Relaxed structures: GaAs/Al0.3125Ga0.6875As0.3125P0.6875 on GaAs(001)

Each layer is strained to the substrate's lattice, and an alloy is one quasirandom cell.

Bulk Al0.3125Ga0.6875As0.3125P0.6875, strained in its (001) plane (5 Al, 5 As, 11 Ga and 11 P atoms), relaxed in r2SCAN+rVV10:
32
Lattice="7.9917 0 0 0 7.9917 0 0 0 10.7544" pbc="T T T"
Al 0.054 0.004 0.723
Ga 3.942 0.043 0.69
Ga 0.004 3.993 0.74
Ga 3.991 3.952 0.706
P 2.005 3.988 2.048
P 5.987 3.986 2.046
P 2.006 0.007 2.06
As 5.987 0.008 2.054
Ga 1.999 1.999 3.378
Al 5.992 2.045 3.42
Ga 5.986 5.944 3.401
Ga 2.007 5.99 3.365
P 0.014 2.001 4.707
P 3.981 2.002 4.708
P 0.014 5.99 4.704
P 3.982 5.99 4.705
Al 0.005 0.005 6.034
Ga 0.052 3.993 6.015
Ga 3.945 4 6.005
Al 3.991 7.99 6.024
P 5.987 0.009 7.348
P 2.005 0.006 7.35
P 2.007 3.99 7.361
As 5.986 3.991 7.364
Ga 2.041 2.002 8.693
Al 5.949 1.952 8.734
Ga 2.001 5.989 8.655
Ga 5.992 6.041 8.702
As 0.013 1.997 10.078
P 3.981 1.996 10.082
As 0.018 5.996 10.084
As 3.98 5.995 10.085

A superlattice of the two layers (7 Al, 30 As, 41 Ga and 18 P atoms), relaxed in r2SCAN:
96
Lattice="7.9917 0 0 0 7.9917 0 0 0 33.0846" pbc="T T T"
Ga 3.995 0 0.689
Ga 0.01 4.001 0.7
Ga 3.985 3.998 0.709
Ga 0.001 7.988 0.682
As 1.995 4 2.127
As 5.996 3.998 2.109
As 1.996 7.989 2.105
As 5.996 7.99 2.102
Ga 1.996 1.994 3.525
Ga 5.995 1.997 3.519
Ga 1.997 5.998 3.531
Ga 5.994 5.995 3.523
As 3.997 1.996 4.938
As 7.99 1.996 4.941
As 3.997 5.996 4.942
As 7.99 5.996 4.944
Ga 3.997 0.001 6.36
Ga 7.991 0.001 6.361
Ga -0.001 3.995 6.358
Ga 3.996 3.995 6.357
As 1.998 0 7.774
As 5.993 0 7.774
As 1.998 3.995 7.774
As 5.993 3.995 7.774
Ga 1.998 1.997 9.191
Ga 5.994 1.997 9.189
Ga 1.998 5.994 9.19
Ga 5.994 5.995 9.189
As 3.997 1.996 10.605
As 7.99 1.996 10.606
As 3.997 5.995 10.605
As 7.99 5.995 10.604
Ga 0 -0.001 12.024
Ga 3.996 0 12.024
Ga 4 3.995 12.015
Ga 7.988 3.996 12.017
As 1.999 3.996 13.419
As 5.992 3.996 13.439
As 1.998 7.991 13.441
As 5.994 7.991 13.445
Ga 1.996 2.011 14.843
Ga 1.999 5.98 14.845
Ga 5.996 2 14.86
Ga 5.993 5.99 14.863
As 0.008 2.005 16.269
As 3.989 2.007 16.268
As 0.009 5.985 16.266
As 3.987 5.983 16.268
Ga 0.002 3.997 17.698
Ga 3.993 3.997 17.702
Al 0.042 7.988 17.662
Ga 3.953 7.989 17.665
P 1.995 3.997 19.023
P 5.996 3.996 19.028
P 1.996 7.989 19.011
As 5.997 7.991 19.028
Ga 1.997 1.995 20.338
Ga 1.995 5.995 20.344
Al 5.993 2.043 20.388
Ga 5.996 5.946 20.391
P 0.015 1.997 21.68
P 3.98 1.998 21.676
P 0.016 5.994 21.698
P 3.979 5.993 21.68
Al 0.006 0.009 23.02
Al 3.99 0 23.004
Ga 0.052 3.988 22.995
Ga 3.944 3.998 22.977
P 2.007 0.007 24.334
P 5.985 0.011 24.332
P 2.008 3.988 24.342
As 5.984 3.987 24.346
Ga 2.002 5.988 25.64
Ga 2.043 2.003 25.679
Al 5.949 1.951 25.723
Ga 5.992 6.04 25.685
As 0.015 1.995 27.069
P 3.981 1.996 27.072
As 0.018 5.998 27.074
As 3.98 5.996 27.074
Ga 3.939 0.044 28.438
Al 0.057 0.004 28.476
Ga 0.004 3.993 28.485
Ga 3.991 3.953 28.451
P 2.008 0.008 29.823
As 5.986 0.01 29.801
P 2.006 3.989 29.797
P 5.986 3.985 29.795
Ga 2 2.008 31.139
Ga 5.983 5.947 31.146
Ga 2.011 5.985 31.125
Al 5.991 2.043 31.169
P 0.006 5.984 32.446
P 0.007 2.009 32.463
P 3.988 2.011 32.468
P 3.991 5.983 32.466
